Relaxed point defects in YNiSi (Pnma)

Each is one defect in a periodic cell, named by the atoms that it adds and removes. Nearby atoms may have rearranged, and its site needn't be the most stable one. Unless it was free, the lattice is the bulk crystal's, which may come from another functional.

One Y vacancy (Ni16Si16Y15), relaxed in r2SCAN:
47
Lattice="-6.8765 0 7.1479 -6.8765 0 -7.1479 6.8765 -8.2815 0" pbc="T T T"
Si -1.313 -7.246 -6.539
Y -3.397 -5.184 -5.759
Y -6.818 -0.957 -4.912
Ni -2.281 -7.246 -4.151
Si -4.753 -3.114 -4.241
Ni -2.151 -3.101 -4.186
Ni -4.728 -5.186 -3.025
Si -2.16 -5.149 -2.972
Si -9.036 -1.062 -2.972
Ni -4.635 -1.061 -3.02
Si -2.115 -1.025 -2.974
Y -6.94 -3.144 -2.156
Y -0.064 -3.067 -2.156
Y -3.433 -7.246 -1.475
Y 3.313 -7.246 -1.485
Y -3.522 -3.091 -1.459
Ni -1.254 -5.189 -0.663
Si 1.232 -5.249 -0.745
Ni -8.131 -1.022 -0.663
Si -5.644 -0.962 -0.745
Ni -8.134 -5.178 -0.584
Si -5.565 -5.193 -0.624
Ni -1.258 -1.034 -0.584
Si -1.26 -7.246 0.546
Ni 1.268 -7.246 0.546
Ni -5.595 -7.246 0.602
Si -8.173 -3.135 0.615
Ni -5.634 -3.118 0.552
Si -1.296 -3.077 0.615
Ni 1.243 -3.094 0.552
Y -3.358 -5.175 1.397
Y -10.234 -1.036 1.397
Y -3.397 -1.027 1.389
Y 0.063 -5.18 2.078
Y -6.814 -1.031 2.078
Y -6.818 -5.254 2.236
Si -4.693 -7.246 2.929
Si 2.092 -7.246 2.931
Si -4.753 -3.098 2.907
Ni -2.134 -7.246 2.963
Ni -2.151 -3.11 2.962
Ni -4.635 -5.15 4.128
Ni -4.728 -1.025 4.123
Si -2.115 -5.186 4.173
Y -0.059 -7.246 5.005
Y -3.522 -3.121 5.689
Si -5.565 -1.018 6.524

One Ni vacancy (Ni15Si16Y16), relaxed in r2SCAN:
47
Lattice="-6.8765 0 7.1479 -6.8765 0 -7.1479 6.8765 -8.2815 0" pbc="T T T"
Y -3.401 -5.165 -5.7
Y -6.774 -0.918 -5.131
Ni -2.159 -7.246 -4.16
Si -4.764 -3.098 -4.208
Ni -2.175 -3.108 -4.166
Ni -4.731 -5.173 -2.996
Si -2.1 -5.191 -2.962
Ni -4.73 -1.053 -2.991
Si -8.976 -1.021 -2.962
Si -2.11 -1.018 -2.94
Y -0.047 -7.246 -2.151
Y -0.077 -3.153 -2.171
Y -6.953 -3.059 -2.171
Y -3.478 -3.089 -1.46
Y -3.494 -7.246 -1.422
Y 3.363 -7.246 -1.406
Si -5.532 -5.062 -0.705
Ni -8.117 -5.171 -0.572
Ni -1.266 -5.176 -0.571
Si 1.303 -5.172 -0.628
Ni -8.142 -1.035 -0.571
Si -5.573 -1.039 -0.628
Ni -1.241 -1.041 -0.572
Si -1.335 -7.246 0.635
Ni 1.233 -7.246 0.574
Si 5.362 -7.246 0.625
Ni -5.593 -3.087 0.594
Ni 1.284 -3.124 0.594
Si -8.176 -3.112 0.651
Si -1.299 -3.1 0.651
Y -3.401 -1.046 1.448
Y -3.35 -5.158 1.457
Y -10.226 -1.054 1.457
Y -6.774 -5.293 2.017
Y 0.064 -5.196 2.145
Y -6.812 -1.015 2.145
Si -4.764 -3.113 2.94
Ni -2.121 -7.246 3
Si 2.123 -7.246 2.969
Ni -2.175 -3.103 2.982
Si -4.633 -7.246 3.083
Ni -4.73 -5.158 4.157
Si -2.11 -5.193 4.208
Ni -4.731 -1.038 4.152
Y -0.044 -7.246 5.128
Y -3.478 -3.123 5.688
Si -5.532 -1.149 6.443

One Si vacancy (Ni16Si15Y16), relaxed in r2SCAN:
47
Lattice="-6.8765 0 7.1479 -6.8765 0 -7.1479 6.8765 -8.2815 0" pbc="T T T"
Si -1.358 -7.246 -6.521
Y -3.379 -5.208 -5.72
Y -6.827 -1.023 -5.006
Ni -2.116 -7.246 -4.159
Si -4.767 -3.131 -4.247
Ni -2.195 -3.104 -4.163
Ni -4.7 -5.157 -3.007
Si -2.121 -5.177 -2.948
Ni -4.63 -1.219 -2.918
Si -8.998 -1.034 -2.948
Si -2.121 -1.043 -2.927
Y -0.078 -7.246 -2.128
Y -6.949 -3.102 -2.134
Y -0.072 -3.109 -2.134
Y 3.356 -7.246 -1.526
Y -3.5 -7.246 -1.447
Y -3.483 -3.142 -1.398
Ni -8.12 -5.167 -0.563
Si -5.545 -5.154 -0.629
Ni -1.291 -5.173 -0.565
Si 1.306 -5.172 -0.63
Ni -8.168 -1.038 -0.565
Si -5.571 -1.04 -0.63
Ni -1.244 -1.044 -0.563
Ni -5.821 -7.246 0.379
Ni 1.295 -7.246 0.544
Si -1.343 -7.246 0.609
Ni -5.618 -3.107 0.593
Ni 1.258 -3.105 0.593
Si -8.211 -3.09 0.666
Si -1.334 -3.121 0.666
Y -3.379 -1.003 1.428
Y -3.427 -5.297 1.57
Y -10.303 -0.914 1.57
Y -6.827 -5.188 2.142
Y 0.064 -5.195 2.121
Y -6.813 -1.017 2.121
Si 2.131 -7.246 2.948
Si -4.767 -3.08 2.901
Ni -1.885 -7.246 3.009
Ni -2.195 -3.107 2.985
Ni -4.7 -1.054 4.141
Si -2.121 -5.168 4.221
Ni -4.63 -4.992 4.23
Y -0.056 -7.246 4.993
Y -3.483 -3.069 5.75
Si -5.545 -1.057 6.519
